Relaxed point defects in S2In2Se (Cm)

Each is one defect in a periodic cell, named by the atoms that it adds and removes. Nearby atoms may have rearranged, and its site needn't be the most stable one. Unless it was free, the lattice is the bulk crystal's, which may come from another functional.

One S vacancy (In32S31Se16, charge +2), relaxed in r2SCAN+rVV10:
79
Lattice="6.7851 -7.7606 0.0187 6.7851 7.7606 0.0187 -0.0142 0 18.5033" pbc="T T T"
S 10.185 -1.966 0.043
S 10.186 1.966 0.042
In 5.677 -5.795 1.086
In 9.001 -3.922 1.079
In 5.631 -1.889 1.065
In 9.071 0.001 1.08
In 5.621 1.886 1.06
In 8.997 3.917 1.081
In 5.678 5.797 1.079
S 5.689 -5.839 3.501
S 9.009 -3.952 3.495
S 5.63 -1.918 3.48
S 9.036 -0.007 3.493
S 5.623 1.894 3.475
S 9.009 3.926 3.497
S 5.691 5.821 3.494
In 4.504 -3.882 5.007
In 7.94 -1.941 5.045
In 4.505 3.858 4.999
In 11.286 -0.012 5.072
In 7.946 1.92 5.05
In 7.809 -5.69 5.21
In 4.689 -0.01 5.166
In 7.809 5.667 5.199
Se 10.184 -1.979 6.438
Se 3.345 -1.907 6.358
Se 0.012 -0.014 6.378
Se 3.348 1.888 6.36
Se 10.188 1.954 6.445
Se 6.704 -3.775 6.509
Se 6.866 -0.009 6.523
Se 6.704 3.757 6.505
S 5.624 -5.828 9.341
S 5.626 5.843 9.339
S 8.997 -3.865 9.4
S 2.257 0.009 9.447
S 8.997 0.005 9.411
S 8.997 3.879 9.402
S 5.671 -1.944 9.458
S 5.674 1.959 9.46
In 7.816 -5.797 10.524
In 4.443 -3.901 10.483
In 11.23 0.007 10.537
In 4.443 3.917 10.481
In 7.817 5.814 10.523
In 7.9 -1.925 10.64
In 4.496 0.009 10.57
In 7.904 1.937 10.643
Se 10.47 -1.969 12.439
Se 0.221 0.011 12.439
Se 10.47 1.993 12.443
Se 3.799 -1.926 12.53
Se 3.799 1.944 12.526
Se 7.179 -4.005 12.59
Se 7.14 0.012 12.575
Se 7.176 4.028 12.589
In 2.405 0.01 13.99
In 5.738 -5.834 14.308
In 5.733 5.849 14.307
In 9.169 -3.855 14.419
In 9.093 0.011 14.416
In 5.713 1.976 14.447
In 9.171 3.874 14.414
In 5.714 -1.957 14.45
S 11.354 0.009 15.521
S 8.072 -5.957 15.553
S 4.617 -3.942 15.583
S 7.96 -1.95 15.603
S 4.477 0.009 15.588
S 7.959 1.971 15.603
S 4.613 3.958 15.588
S 8.073 5.976 15.554
In 2.196 0.004 17.419
S 3.417 2.013 18.408
S 6.756 -3.86 18.482
S 3.403 -1.982 18.463
S 6.804 -0.001 18.469
S 13.449 0.003 18.482
S 6.756 3.856 18.483

One S vacancy (In32S31Se16, charge -2), relaxed in r2SCAN+rVV10:
79
Lattice="6.7851 -7.7606 0.0187 6.7851 7.7606 0.0187 -0.0142 0 18.5033" pbc="T T T"
S 3.282 -1.829 0.027
S 3.282 1.833 0.029
S 10.444 -1.917 0.057
S 10.443 1.923 0.056
In 6.092 -5.884 1.011
In 9.136 -3.824 1.016
In 5.563 -1.866 1.045
In 1.555 0.002 1.001
In 9.189 0.003 1.045
In 5.564 1.871 1.046
In 9.136 3.83 1.018
In 6.093 5.889 1.011
S 9.01 -3.866 3.442
S 2.167 0 3.41
S 9.009 3.868 3.444
S 5.586 -5.771 3.462
S 5.613 -1.924 3.461
S 9.027 0.001 3.46
S 5.613 1.927 3.461
S 5.585 5.771 3.461
In 7.839 -5.853 4.974
In 4.483 -3.879 5.034
In 7.901 -1.947 5.019
In 4.485 0.001 4.995
In 11.304 -0.001 5.01
In 7.9 1.948 5.02
In 4.482 3.88 5.034
In 7.836 5.855 4.975
Se 6.758 -3.88 6.412
Se 3.322 -1.93 6.384
Se 10.142 -1.926 6.446
Se 6.745 0 6.4
Se 3.323 1.932 6.386
Se 10.144 1.926 6.443
Se 6.757 3.88 6.414
Se 13.513 0.002 6.473
S 5.689 -5.816 9.412
S 9.049 -3.884 9.384
S 5.672 -1.938 9.387
S 2.273 -0.001 9.368
S 9.047 -0.001 9.377
S 5.67 1.937 9.389
S 9.049 3.881 9.387
S 5.69 5.814 9.41
In 4.495 -3.877 10.525
In 4.499 -0.001 10.534
In 11.276 -0.002 10.536
In 4.494 3.877 10.524
In 7.932 -5.826 10.589
In 7.908 -1.942 10.563
In 7.908 1.939 10.564
In 7.932 5.824 10.589
Se 3.631 -1.957 12.438
Se 3.632 1.955 12.437
Se 7.055 -3.863 12.51
Se 10.432 -1.924 12.46
Se 0.292 -0.001 12.499
Se 7.042 -0.002 12.49
Se 10.433 1.92 12.457
Se 7.056 3.861 12.511
In 5.722 -5.821 14.315
In 5.75 -1.946 14.318
In 9.132 0.001 14.332
In 5.752 1.945 14.318
In 5.721 5.821 14.315
In 9.108 -3.893 14.367
In 2.322 0 14.36
In 9.108 3.891 14.369
S 4.584 -3.876 15.512
S 8.005 -1.927 15.54
S 4.594 0 15.502
S 11.387 0 15.541
S 8.005 1.926 15.542
S 4.583 3.874 15.511
S 7.951 -5.828 15.571
S 7.952 5.827 15.571
S 6.838 -3.678 18.46
S 6.857 0.002 18.506
S 6.838 3.683 18.462

One S vacancy (In32S31Se16, charge -1, atomic moments summing to 0.6 μB), relaxed in r2SCAN+rVV10:
79
Lattice="6.7851 -7.7606 0.0187 6.7851 7.7606 0.0187 -0.0142 0 18.5033" pbc="T T T"
S 10.404 -1.905 0.03
S 3.277 -1.844 0.023
S 3.276 1.849 0.022
S 10.401 1.908 0.032
In 6.008 -5.929 1.027
In 9.125 -3.818 1.035
In 1.671 0.001 1.016
In 9.143 0 1.049
In 9.125 3.824 1.036
In 6.009 5.932 1.028
In 5.568 -1.884 1.054
In 5.566 1.888 1.053
S 2.197 0 3.429
S 5.615 -5.8 3.457
S 9.024 -3.871 3.453
S 5.619 -1.93 3.466
S 9.032 0.001 3.459
S 5.62 1.931 3.466
S 9.025 3.873 3.454
S 5.615 5.801 3.458
In 7.856 -5.856 5
In 4.486 -3.873 5.035
In 7.905 -1.946 5.016
In 4.496 0.001 5.021
In 11.308 0 5.028
In 7.906 1.947 5.017
In 4.487 3.873 5.034
In 7.855 5.857 5.002
Se 6.759 -3.879 6.405
Se 3.335 -1.934 6.398
Se 10.149 -1.931 6.434
Se 6.76 0.001 6.402
Se 3.335 1.935 6.399
Se 10.15 1.931 6.435
Se 6.759 3.88 6.406
Se 13.52 0.001 6.482
S 5.674 -5.817 9.396
S 9.052 -3.881 9.388
S 5.665 -1.94 9.375
S 2.277 0.001 9.372
S 9.048 -0.001 9.388
S 5.663 1.94 9.379
S 9.051 3.88 9.39
S 5.676 5.816 9.394
In 4.499 -3.877 10.528
In 7.894 -1.943 10.544
In 4.509 -0.002 10.537
In 11.281 -0.002 10.543
In 7.895 1.941 10.544
In 4.498 3.88 10.528
In 7.913 -5.824 10.559
In 7.914 5.825 10.56
Se 3.655 -1.958 12.449
Se 3.657 1.954 12.448
Se 7.07 -3.872 12.491
Se 10.452 -1.926 12.475
Se 0.302 0 12.467
Se 7.056 -0.002 12.472
Se 10.454 1.923 12.472
Se 7.07 3.869 12.49
In 5.716 -5.818 14.324
In 5.738 -1.941 14.321
In 2.323 0.001 14.336
In 9.136 0.002 14.335
In 5.739 1.941 14.321
In 5.717 5.817 14.324
In 9.111 -3.892 14.355
In 9.111 3.89 14.355
S 4.58 -3.87 15.515
S 7.99 -1.93 15.528
S 4.584 0 15.503
S 11.392 -0.001 15.55
S 7.988 1.93 15.532
S 4.581 3.87 15.515
S 7.951 -5.83 15.551
S 7.953 5.829 15.551
S 6.821 -3.747 18.485
S 6.824 0.002 18.493
S 6.821 3.751 18.486

One Se vacancy (In32S32Se15, charge +2), relaxed in r2SCAN+rVV10:
79
Lattice="6.7851 -7.7606 0.0187 6.7851 7.7606 0.0187 -0.0142 0 18.5033" pbc="T T T"
In 9.038 -3.867 0.944
In 9.022 0.001 0.938
In 9.037 3.873 0.946
In 5.654 -5.838 1.027
In 2.227 0.001 0.996
In 5.654 5.843 1.029
In 5.642 -1.931 1.113
In 5.642 1.937 1.113
S 9.13 -3.709 3.368
S 2.194 0.005 3.443
S 8.86 0.003 3.367
S 9.129 3.715 3.37
S 5.704 -5.873 3.476
S 5.636 -1.956 3.533
S 5.636 1.964 3.533
S 5.704 5.881 3.478
In 8.065 -5.582 4.691
In 11.022 0.005 4.684
In 8.066 5.591 4.692
In 4.538 -3.851 5.139
In 4.543 0.004 5.076
In 4.538 3.858 5.14
In 7.89 -1.933 5.155
In 7.89 1.938 5.156
Se 6.828 -4.006 6.423
Se 3.259 -1.896 6.394
Se 10.257 -1.847 6.396
Se 3.258 1.903 6.393
Se 10.256 1.855 6.398
Se 6.829 4.013 6.422
Se 6.752 0.002 6.523
S 5.653 -5.836 9.397
S 9.039 -3.869 9.41
S 5.634 -1.951 9.385
S 2.236 0 9.385
S 9.038 -0.002 9.422
S 5.635 1.949 9.386
S 9.04 3.87 9.412
S 5.651 5.832 9.397
In 7.866 -5.817 10.581
In 4.473 -3.892 10.568
In 7.85 -1.94 10.577
In 4.463 -0.001 10.556
In 11.256 -0.001 10.596
In 7.852 1.936 10.576
In 4.471 3.889 10.568
In 7.864 5.815 10.581
Se 7.149 -3.88 12.5
Se 3.754 -1.94 12.479
Se 10.536 -1.942 12.512
Se 0.36 -0.003 12.493
Se 7.145 -0.003 12.505
Se 3.753 1.939 12.48
Se 10.537 1.944 12.512
Se 7.15 3.873 12.499
In 5.727 -5.817 14.364
In 9.117 -3.877 14.371
In 5.723 -1.937 14.363
In 2.329 -0.004 14.357
In 9.119 -0.001 14.376
In 5.723 1.936 14.362
In 9.118 3.871 14.372
In 5.728 5.819 14.362
S 7.968 -5.817 15.568
S 4.572 -3.875 15.554
S 7.964 -1.939 15.571
S 4.57 0 15.552
S 11.365 0 15.571
S 7.963 1.935 15.573
S 4.573 3.876 15.551
S 7.968 5.81 15.569
S 6.77 -7.759 18.415
S 10.199 -1.926 18.418
S 10.197 1.931 18.42
S 6.737 -3.863 18.476
S 3.4 -1.923 18.461
S 6.718 0.002 18.468
S 3.4 1.927 18.463
S 6.737 3.869 18.476

One In vacancy (In31S32Se16, charge -3), loosely relaxed in r2SCAN+rVV10:
79
Lattice="6.7851 -7.7606 0.0187 6.7851 7.7606 0.0187 -0.0142 0 18.5033" pbc="T T T"
In 5.627 -5.817 0.94
In 9.007 -3.89 0.949
In 5.617 -1.937 0.928
In 2.22 -0.002 0.907
In 5.617 1.934 0.928
In 9.007 3.889 0.949
In 5.628 5.815 0.941
In 9.01 -0.001 0.974
S 5.656 -1.937 3.343
S 2.257 -0.002 3.324
S 5.657 1.935 3.344
S 5.655 -5.822 3.353
S 9.05 -3.882 3.36
S 9.064 -0.002 3.382
S 9.05 3.879 3.359
S 5.655 5.819 3.354
In 7.935 -5.822 4.945
In 4.547 -3.88 4.944
In 4.548 -0.002 4.934
In 4.546 3.876 4.945
In 7.935 5.82 4.946
In 7.938 -1.942 4.957
In 11.328 -0.002 4.989
In 7.939 1.94 4.957
Se 6.797 -3.885 6.33
Se 3.403 -1.937 6.316
Se 0.016 -0.001 6.318
Se 6.799 -0.001 6.331
Se 3.402 1.933 6.316
Se 6.797 3.881 6.33
Se 10.187 -1.95 6.353
Se 10.188 1.947 6.352
S 5.719 -1.887 9.403
S 2.275 -0.001 9.438
S 5.722 1.889 9.396
S 5.656 -5.749 9.47
S 9.099 -3.895 9.463
S 9.099 3.893 9.461
S 5.652 5.753 9.473
S 9.219 0 9.61
In 7.922 -1.943 10.641
In 7.921 1.945 10.641
In 7.892 -5.818 10.69
In 4.539 -3.808 10.656
In 4.503 0.004 10.654
In 4.54 3.805 10.657
In 7.891 5.818 10.688
In 11.501 0.003 10.849
Se 0.151 0.006 12.392
Se 7.107 -3.822 12.509
Se 3.746 -1.988 12.486
Se 7.07 0.01 12.516
Se 3.741 1.989 12.489
Se 7.104 3.838 12.505
Se 10.494 -1.954 12.677
Se 10.491 1.957 12.682
In 9.13 -0.001 14.338
In 5.7 -5.832 14.514
In 9.028 -3.995 14.467
In 5.639 -1.858 14.506
In 5.635 1.84 14.504
In 9.029 3.996 14.464
In 5.699 5.818 14.514
S 7.893 -5.867 15.58
S 4.514 -3.845 15.637
S 7.967 -1.931 15.573
S 7.964 1.932 15.569
S 4.513 3.833 15.635
S 7.891 5.866 15.579
S 4.563 -0.008 15.681
S 11.302 -0.004 15.712
S 3.35 -1.941 18.345
S 3.35 1.938 18.345
S 6.749 -3.877 18.358
S 10.141 -1.943 18.398
S 6.769 -0.001 18.366
S 13.524 -0.001 18.377
S 10.14 1.941 18.397
S 6.748 3.874 18.358

One In vacancy (In31S32Se16, charge -2, atomic moments summing to 0.6 μB), loosely relaxed in r2SCAN+rVV10:
79
Lattice="6.7851 -7.7606 0.0187 6.7851 7.7606 0.0187 -0.0142 0 18.5033" pbc="T T T"
In 5.622 -5.823 0.985
In 9.008 -3.888 0.995
In 5.618 -1.939 0.953
In 2.222 -0.002 0.959
In 9.005 -0.001 0.999
In 5.62 1.938 0.952
In 9.007 3.885 0.993
In 5.622 5.819 0.983
S 5.657 -5.824 3.392
S 9.048 -3.883 3.399
S 5.654 -1.945 3.366
S 2.258 -0.002 3.369
S 9.062 -0.002 3.405
S 5.655 1.941 3.366
S 9.048 3.88 3.398
S 5.657 5.82 3.391
In 7.937 -5.825 4.994
In 4.549 -3.882 4.988
In 7.942 -1.944 4.988
In 4.553 -0.002 4.963
In 11.333 -0.003 5.025
In 7.944 1.94 4.987
In 4.549 3.877 4.988
In 7.936 5.821 4.994
Se 6.799 -3.882 6.375
Se 3.408 -1.934 6.356
Se 10.188 -1.948 6.393
Se 0.015 -0.002 6.368
Se 6.804 -0.001 6.36
Se 3.409 1.929 6.356
Se 10.189 1.943 6.393
Se 6.799 3.877 6.375
S 5.713 -1.89 9.348
S 5.716 1.893 9.341
S 9.106 -3.886 9.435
S 2.276 -0.001 9.436
S 9.106 3.884 9.433
S 5.696 -5.795 9.499
S 9.206 0 9.545
S 5.693 5.798 9.505
In 4.554 -3.812 10.598
In 7.911 -1.932 10.576
In 4.523 0.004 10.612
In 7.908 1.934 10.578
In 4.556 3.809 10.599
In 7.949 -5.806 10.7
In 7.949 5.807 10.7
In 11.442 0.004 10.839
Se 3.746 -2.007 12.432
Se 3.742 2.009 12.437
Se 7.106 -3.806 12.469
Se 0.261 0.008 12.475
Se 7.065 0.006 12.48
Se 7.106 3.819 12.469
Se 10.49 -1.93 12.624
Se 10.479 1.934 12.627
In 9.106 -0.001 14.323
In 9.028 -3.977 14.408
In 9.023 3.985 14.413
In 5.627 -5.808 14.494
In 5.637 -1.85 14.468
In 5.636 1.834 14.467
In 5.636 5.798 14.498
S 7.889 -5.927 15.417
S 7.89 5.931 15.429
S 7.96 -1.947 15.549
S 7.96 1.947 15.546
S 4.491 -3.824 15.607
S 4.543 -0.007 15.624
S 4.494 3.816 15.604
S 11.283 -0.004 15.689
S 6.752 -3.89 18.387
S 3.343 -1.941 18.375
S 10.139 -1.945 18.424
S 6.761 -0.001 18.381
S 13.528 -0.001 18.409
S 3.343 1.938 18.377
S 10.139 1.942 18.424
S 6.752 3.888 18.382

One interstitial S atom (In32S33Se16, charge -2), loosely relaxed in r2SCAN+rVV10:
81
Lattice="6.7851 -7.7606 0.0187 6.7851 7.7606 0.0187 -0.0142 0 18.5033" pbc="T T T"
In 5.663 -5.825 0.985
In 9.039 -3.882 1.01
In 5.663 -1.939 0.987
In 2.238 -0.032 1.018
In 9.023 0.027 1.038
In 5.633 1.942 1.013
In 5.632 5.815 1.013
In 9.065 3.878 1.057
S 5.724 -5.82 3.39
S 9.105 -3.881 3.416
S 5.725 -1.943 3.392
S 2.313 -0.024 3.419
S 9.099 0.021 3.438
S 5.723 1.942 3.418
S 5.724 5.815 3.418
S 9.116 3.878 3.456
In 7.998 -5.825 5.007
In 4.61 -3.88 5
In 7.999 -1.938 5.01
In 4.609 0 4.994
In 11.395 -0.002 5.011
In 4.607 3.879 5.002
In 8.014 1.938 5.057
In 8.015 5.819 5.058
Se 6.858 -3.882 6.386
Se 3.495 -1.936 6.392
Se 10.246 -1.938 6.395
Se 0.062 0.004 6.379
Se 6.845 -0.007 6.399
Se 3.46 1.936 6.377
Se 10.28 1.935 6.408
Se 6.85 3.878 6.415
S 2.272 -0.129 9.233
S 9.057 0.122 9.267
S 9.252 3.883 9.252
S 9.082 -3.88 9.391
S 5.645 1.952 9.436
S 5.644 5.807 9.437
S 5.721 -5.851 9.465
S 5.71 -1.905 9.466
In 7.982 -5.908 10.499
In 7.971 -1.858 10.502
In 7.977 2.017 10.478
In 4.51 3.879 10.536
In 7.976 5.748 10.479
In 4.466 -0.001 10.624
In 11.26 0.006 10.639
In 4.584 -3.88 10.686
Se 9.811 -1.511 12.317
Se 3.023 1.516 12.311
Se 7.456 3.882 12.311
Se 6.927 -3.883 12.512
Se 3.62 -1.976 12.503
Se 10.406 1.976 12.519
Se 6.683 0.288 12.598
Se 6.685 7.469 12.604
S 4.656 3.882 13.147
In 5.756 -5.849 14.223
In 5.756 -1.916 14.224
In 2.202 -0.082 14.282
In 8.99 0.077 14.301
In 9.216 3.878 14.355
In 9.212 -3.88 14.595
In 5.646 1.987 14.637
In 5.645 5.772 14.643
S 4.645 -3.883 15.542
S 7.956 -5.856 15.576
S 7.956 -1.905 15.578
S 4.477 -0.041 15.552
S 11.262 0.04 15.575
S 7.985 2.01 15.628
S 7.985 5.745 15.629
S 4.539 3.879 16.155
S 6.79 -3.882 18.399
S 3.392 -1.951 18.423
S 6.774 0.017 18.412
S 3.359 1.903 18.449
S 10.176 1.947 18.443
S 6.774 7.738 18.411
S 10.144 -1.906 18.467
S 6.81 3.878 18.477

One interstitial Se atom (In32S32Se17, charge -2), loosely relaxed in r2SCAN+rVV10:
81
Lattice="6.7851 -7.7606 0.0187 6.7851 7.7606 0.0187 -0.0142 0 18.5033" pbc="T T T"
In 5.672 -5.823 0.989
In 9.046 -3.882 1.016
In 5.673 -1.939 0.99
In 2.249 -0.037 1.038
In 5.64 1.947 1.033
In 5.641 5.811 1.03
In 9.034 0.033 1.059
In 9.081 3.878 1.095
S 5.697 -5.826 3.393
S 9.078 -3.882 3.422
S 5.697 -1.938 3.394
S 2.278 -0.025 3.438
S 5.695 1.944 3.438
S 5.695 5.814 3.435
S 9.063 0.022 3.458
S 9.094 3.879 3.491
In 7.959 -5.82 5.014
In 4.582 -3.882 5.006
In 7.959 -1.944 5.014
In 4.576 0.006 5.001
In 11.361 -0.008 5.019
In 4.572 3.88 5.013
In 7.981 1.936 5.084
In 7.981 5.823 5.082
Se 6.826 -3.882 6.396
Se 3.474 -1.937 6.391
Se 10.206 -1.941 6.4
Se 0.026 0.011 6.387
Se 6.812 -0.014 6.405
Se 3.422 1.939 6.382
Se 10.26 1.934 6.412
Se 6.817 3.88 6.428
S 2.275 -0.11 9.241
S 9.293 3.88 9.23
S 9.061 0.105 9.264
S 5.659 1.921 9.345
S 5.661 5.839 9.347
S 5.709 -5.853 9.431
S 9.029 -3.876 9.359
S 5.709 -1.911 9.433
In 4.509 3.88 10.336
In 7.982 2.024 10.416
In 7.982 5.735 10.423
In 7.947 -5.908 10.524
In 7.943 -1.848 10.54
In 4.496 -0.011 10.58
In 11.283 0.009 10.603
In 4.616 -3.882 10.675
Se 7.461 3.875 12.249
Se 9.845 -1.49 12.309
Se 3.055 1.488 12.286
Se 6.935 -3.883 12.505
Se 3.631 -1.994 12.51
Se 10.418 1.991 12.529
Se 6.699 0.26 12.58
Se 6.697 7.492 12.582
Se 4.659 3.88 13.105
In 5.77 -5.845 14.229
In 5.773 -1.916 14.224
In 2.245 -0.09 14.267
In 9.03 0.086 14.287
In 9.249 3.88 14.316
In 9.2 -3.879 14.639
In 5.676 1.965 14.744
In 5.676 5.798 14.74
S 7.967 -5.889 15.575
S 4.663 -3.879 15.55
S 7.965 -1.874 15.578
S 4.508 -0.071 15.593
S 11.292 0.071 15.616
S 8.035 2.006 15.618
S 8.033 5.751 15.62
S 4.576 3.88 16.224
S 6.797 -3.881 18.39
S 3.395 -1.96 18.437
S 6.784 0.027 18.426
S 6.784 7.733 18.423
S 10.154 -1.902 18.479
S 3.369 1.9 18.461
S 10.18 1.955 18.455
S 6.83 3.878 18.499

One interstitial In atom (In33S32Se16, charge +3), relaxed in r2SCAN+rVV10:
81
Lattice="6.7851 -7.7606 0.0187 6.7851 7.7606 0.0187 -0.0142 0 18.5033" pbc="T T T"
S 3.467 -1.949 0.053
S 10.253 1.954 0.071
In 9.127 -3.878 0.975
In 5.744 1.93 0.991
In 5.744 5.838 0.987
In 5.745 -5.812 1.074
In 5.744 -1.944 1.076
In 2.355 0.02 1.104
In 9.137 -0.014 1.119
In 9.108 3.882 1.175
S 9.097 -3.874 3.398
S 5.804 1.874 3.412
S 5.806 5.903 3.408
S 5.72 -5.763 3.493
S 5.72 -1.981 3.495
S 9.193 -0.065 3.543
S 2.409 0.079 3.527
S 9.113 3.887 3.598
In 4.647 3.891 4.58
In 7.931 -5.788 5.012
In 7.93 -1.957 5.012
In 4.699 -0.062 5.062
In 11.484 0.079 5.075
In 8.078 1.861 5.054
In 8.078 5.913 5.054
In 4.606 -3.872 5.192
Se 10.308 -1.996 6.334
Se 3.523 2.014 6.318
Se 6.826 3.887 6.334
Se 6.916 -3.873 6.493
Se 3.475 -1.898 6.52
Se 0.122 0.018 6.465
Se 6.909 -0.003 6.488
Se 10.261 1.912 6.538
In 4.639 3.89 7.878
S 5.724 -5.845 9.42
S 5.723 -1.903 9.425
S 2.292 -0.028 9.437
S 9.079 0.028 9.48
S 9.078 3.874 9.55
S 9.199 -3.877 9.554
S 5.6 2.07 9.607
S 5.593 5.679 9.618
In 4.609 -3.869 10.547
In 7.952 -5.852 10.627
In 7.946 -1.902 10.646
In 4.507 -0.044 10.663
In 11.306 0.063 10.672
In 7.954 1.935 10.732
In 7.963 5.832 10.708
In 4.485 3.868 11.171
Se 6.527 -3.91 12.49
Se 13.33 -0.163 12.502
Se 6.557 0.076 12.492
Se 9.9 -1.99 12.627
Se 3.229 -1.921 12.618
Se 10.022 1.848 12.648
Se 3.122 1.898 12.573
Se 6.719 3.831 12.685
In 5.685 -5.804 14.399
In 5.7 -1.962 14.395
In 9.113 -3.882 14.517
In 2.385 -0.038 14.526
In 5.799 1.914 14.526
In 9.151 3.878 14.528
In 5.784 5.831 14.522
In 9.17 0.026 14.563
S 7.932 -5.843 15.598
S 7.931 -1.921 15.618
S 4.593 3.874 15.634
S 4.612 -3.878 15.661
S 4.631 -0.019 15.663
S 11.423 0.012 15.692
S 8.012 1.945 15.732
S 8.004 5.816 15.72
S 3.471 1.919 18.439
S 6.841 -3.877 18.462
S 10.254 -1.914 18.456
S 0.113 0.034 18.475
S 6.893 -0.028 18.493
S 6.892 3.883 18.484

One interstitial In atom (In33S32Se16, charge +1), loosely relaxed in r2SCAN+rVV10:
81
Lattice="6.7851 -7.7606 0.0187 6.7851 7.7606 0.0187 -0.0142 0 18.5033" pbc="T T T"
In 5.706 -5.797 0.908
In 9.103 -3.852 0.93
In 5.708 -1.924 0.924
In 2.32 0.018 0.91
In 5.712 1.962 0.921
In 5.708 5.85 0.919
In 9.108 0.023 1.056
In 9.108 3.902 1.055
S 5.59 -5.805 3.327
S 9.111 -3.844 3.334
S 5.782 -2.043 3.334
S 2.329 -0.001 3.316
S 5.772 1.954 3.327
S 5.781 5.952 3.33
S 9.119 0.014 3.463
S 9.119 3.901 3.461
In 7.789 -5.806 4.694
In 4.718 -0.142 4.721
In 4.716 4.049 4.716
In 8.022 -1.924 5.026
In 8.008 1.955 5.026
In 8.022 5.833 5.022
In 4.57 -3.869 5.059
In 11.356 0.018 5.075
Se 3.457 1.955 5.86
Se 6.894 -3.916 6.332
Se 0.109 0.064 6.311
Se 10.285 -2.008 6.374
Se 3.497 -1.842 6.357
Se 6.801 0.017 6.357
Se 6.799 3.893 6.354
Se 10.236 1.954 6.461
In 3.539 1.993 8.316
S 5.705 -5.802 9.484
S 5.699 -1.858 9.501
S 9.118 -0.005 9.49
S 9.126 3.982 9.497
S 5.714 5.787 9.504
S 9.188 -3.902 9.608
S 2.406 0.126 9.595
S 5.679 1.979 9.644
In 4.591 -3.83 10.613
In 11.371 -0.013 10.626
In 7.905 -1.815 10.8
In 8.138 1.987 10.794
In 7.917 5.792 10.814
In 7.849 -5.769 10.857
In 4.639 -0.043 10.934
In 4.628 3.998 10.952
Se 6.893 -3.832 12.514
Se 0.121 0.059 12.507
Se 10.271 -1.852 12.623
Se 3.465 -1.844 12.625
Se 6.83 0.05 12.651
Se 3.534 2.04 12.67
Se 10.222 2.021 12.652
Se 6.839 3.935 12.668
In 5.746 -5.772 14.369
In 5.701 -1.829 14.445
In 5.709 5.813 14.444
In 9.132 -3.848 14.495
In 2.335 0.021 14.477
In 9.162 0.071 14.533
In 5.678 1.993 14.519
In 9.154 3.877 14.534
S 7.989 -5.79 15.64
S 4.637 -3.822 15.633
S 7.99 -1.895 15.624
S 7.986 5.835 15.645
S 11.424 0.04 15.656
S 4.563 0.059 15.72
S 7.958 1.969 15.688
S 4.569 3.933 15.724
S 6.84 -3.86 18.35
S 0.057 0.028 18.331
S 3.434 -1.95 18.383
S 10.218 -1.883 18.402
S 6.868 0.014 18.403
S 3.448 1.965 18.357
S 10.194 1.963 18.428
S 6.869 3.91 18.403

One interstitial In atom (In33S32Se16, charge +2, atomic moments summing to 0.6 μB), loosely relaxed in r2SCAN+rVV10:
81
Lattice="6.7851 -7.7606 0.0187 6.7851 7.7606 0.0187 -0.0142 0 18.5033" pbc="T T T"
In 5.705 -5.795 0.947
In 2.32 0.023 0.948
In 9.103 -3.856 0.966
In 5.708 -1.92 0.954
In 5.709 1.964 0.956
In 5.708 5.848 0.953
In 9.104 0.023 1.094
In 9.105 3.903 1.093
S 5.572 -5.804 3.362
S 9.113 -3.841 3.374
S 5.791 -2.057 3.363
S 2.331 -0.004 3.356
S 5.768 1.953 3.365
S 5.791 5.966 3.364
S 9.121 0.014 3.504
S 9.12 3.9 3.503
In 7.772 -5.806 4.705
In 4.728 -0.159 4.733
In 4.727 4.063 4.728
In 4.57 -3.871 5.098
In 8.024 -1.923 5.065
In 11.357 0.018 5.116
In 8.007 1.955 5.07
In 8.025 5.833 5.065
Se 3.457 1.954 5.86
Se 0.112 0.072 6.346
Se 6.896 -3.924 6.363
Se 10.29 -2.013 6.411
Se 3.504 -1.839 6.394
Se 6.796 0.014 6.391
Se 6.794 3.895 6.389
Se 10.237 1.954 6.506
In 3.515 1.997 8.309
S 9.092 0.01 9.449
S 5.723 -5.804 9.455
S 5.706 -1.867 9.463
S 9.101 3.97 9.458
S 5.716 5.787 9.465
S 9.18 -3.906 9.593
S 2.401 0.133 9.579
S 5.668 1.976 9.61
In 4.59 -3.839 10.555
In 11.366 -0.009 10.565
In 7.858 -5.769 10.847
In 7.898 -1.801 10.752
In 8.149 1.99 10.752
In 7.909 5.783 10.762
In 4.653 -0.044 10.901
In 4.641 3.994 10.927
Se 6.893 -3.808 12.498
Se 0.116 0.035 12.487
Se 3.457 -1.846 12.567
Se 10.262 -1.827 12.561
Se 6.846 0.079 12.599
Se 3.518 2.045 12.648
Se 10.246 2.042 12.593
Se 6.85 3.911 12.61
In 5.755 -5.773 14.396
In 5.708 -1.846 14.432
In 2.335 0.015 14.448
In 5.718 5.829 14.434
In 9.131 -3.851 14.47
In 9.156 0.06 14.497
In 5.674 1.993 14.515
In 9.151 3.871 14.506
S 7.994 -5.796 15.619
S 4.637 -3.827 15.602
S 7.988 -1.897 15.593
S 11.421 0.047 15.622
S 7.965 1.962 15.65
S 7.987 5.826 15.612
S 4.57 0.041 15.68
S 4.576 3.949 15.685
S 6.84 -3.86 18.382
S 3.43 -1.947 18.413
S 10.214 -1.885 18.431
S 0.056 0.028 18.366
S 6.868 0.018 18.431
S 3.448 1.965 18.377
S 6.868 3.908 18.432
S 10.193 1.964 18.463
